Relaxed surfaces of RhScV2O8 (Pnnm)

Miller indices refer to the conventional cell with roughly a = 8.4 Å, b = 6.2 Å, c = 5.7 Å. A slab's termination, or an adsorbate's site, needn't be the most stable one. Unless it was free, the lattice is the bulk crystal's, which may come from another functional.

A (121) slab with H2O added as an adsorbate (2 H, 49 O, 6 Rh, 6 Sc and 12 V atoms), relaxed in r2SCAN+U with the first 23 atoms held:
75
Lattice="10.1638 0 0 3.8249 11.2861 0 0 0 23.788" pbc="T T F"
O 9.935 0.518 6.194
O 5.377 1.723 6.498
O 5.379 7.859 7.42
O 11.1 10.82 7.397
V 5.769 0.341 7.498
O 5.818 10.811 7.484
V 0.398 0.181 7.622
O 4.43 5.159 7.623
O 9.477 5.35 7.587
O 10.408 8.03 7.593
O 8.445 10.419 7.682
Sc 5.181 3.262 7.845
Sc 6.793 9.249 8.083
Rh 11.954 9.187 8.148
Rh 10.073 3.631 8.225
V 4.497 6.754 8.328
V 9.548 6.871 8.459
O 13.528 10.261 8.504
O 10.622 1.702 8.649
O 6.899 4.095 8.589
O 2.857 7.439 8.745
O 7.92 7.515 8.824
O 5.844 1.421 8.88
O 1.616 4.207 8.831
O 4.112 3.245 9.704
O 5.366 6.601 9.765
O 10.361 6.556 9.872
O 9.217 3.455 9.969
O 11.394 9.339 10.036
V 7.51 4.002 10.137
O 8.34 0.727 10.226
V 2.535 3.885 10.245
O 6.467 9.241 10.166
O 3.499 0.549 10.266
Rh 5.064 1.72 10.642
Sc 10.17 1.656 10.62
Rh 6.995 7.361 10.643
Sc 12.076 7.357 10.651
O 6.627 2.894 11.015
O 1.768 2.711 11.064
O 7.532 5.472 11.115
V 6.453 10.712 11.143
V 11.431 10.831 11.062
O 2.575 5.366 11.287
O 4.744 11.19 11.295
O 3.615 8.181 11.427
O 8.626 8.108 11.53
O 6.02 0.192 11.588
O 4.285 2.038 12.403
O 6.061 7.219 12.467
O 12.356 10.536 12.467
O 9.648 1.789 12.602
O 11.133 7.272 12.561
O 7.072 10.641 12.695
V 4.439 7.901 12.838
O 10.655 4.437 12.955
V 9.489 7.955 12.967
Rh 3.869 11.178 13.113
Sc 7.169 5.504 13.179
Rh 2.068 5.55 13.191
Sc 4.975 0.16 13.42
O 5.554 4.304 13.591
V 9.714 3.23 13.703
O 3.581 6.742 13.728
O 4.535 9.413 13.687
O 9.542 9.55 13.672
V 4.407 3.094 13.793
O 8.156 3.92 13.819
O 8.601 6.85 13.876
O 2.918 3.927 13.978
O 4.821 1.711 14.778
O 9.43 0.162 14.992
O 10.214 2.611 15.138
H 9.727 1.101 15.254
H 13.646 10.801 15.593

A (121) slab (48 O, 6 Rh, 6 Sc and 12 V atoms), relaxed in r2SCAN+U with the first 23 atoms held:
72
Lattice="10.1638 0 0 3.8249 11.2861 0 0 0 23.788" pbc="T T F"
O 9.935 0.518 6.194
O 5.377 1.723 6.498
O 5.379 7.859 7.42
O 11.1 10.82 7.397
V 5.769 0.341 7.498
O 5.818 10.811 7.484
V 0.398 0.181 7.622
O 4.43 5.159 7.623
O 9.477 5.35 7.587
O 10.408 8.03 7.593
O 8.445 10.419 7.682
Sc 5.181 3.262 7.845
Sc 6.793 9.249 8.083
Rh 11.954 9.187 8.148
Rh 10.073 3.631 8.225
V 4.497 6.754 8.328
V 9.548 6.871 8.459
O 13.528 10.261 8.504
O 10.622 1.702 8.649
O 6.899 4.095 8.589
O 2.857 7.439 8.745
O 7.92 7.515 8.824
O 5.844 1.421 8.88
O 1.626 4.199 8.808
O 4.131 3.243 9.702
O 5.366 6.596 9.763
O 10.359 6.553 9.871
O 9.216 3.477 9.97
O 11.393 9.345 10.034
V 7.504 4.012 10.14
O 8.361 0.723 10.246
V 2.551 3.888 10.223
O 6.455 9.241 10.173
O 3.526 0.534 10.272
Rh 5.08 1.715 10.646
Sc 10.162 1.717 10.645
Rh 6.991 7.359 10.645
Sc 12.072 7.359 10.646
O 1.8 2.707 11.044
O 6.634 2.895 11.02
O 7.526 5.476 11.118
V 11.434 10.83 11.067
V 6.479 10.705 11.152
O 2.589 5.374 11.255
O 4.767 11.242 11.321
O 3.622 8.164 11.419
O 8.616 8.121 11.527
O 6.029 0.187 11.589
O 4.318 2.008 12.412
O 6.061 7.202 12.465
O 11.126 7.279 12.546
O 12.359 10.518 12.482
O 9.702 1.73 12.641
O 7.082 10.622 12.704
O 10.618 4.458 12.779
V 4.433 7.847 12.831
V 9.485 7.963 12.962
Rh 2.029 5.532 13.14
Rh 3.911 11.088 13.066
Sc 7.187 5.47 13.207
Sc 4.975 0.17 13.446
O 5.538 4.298 13.614
V 9.759 3.254 13.664
O 3.574 6.688 13.699
O 4.505 9.368 13.701
O 9.552 9.558 13.666
V 4.388 3.09 13.794
O 8.163 3.908 13.796
O 2.882 3.898 13.889
O 8.603 6.859 13.871
O 4.777 1.708 14.794
O 10.385 2.925 15.095
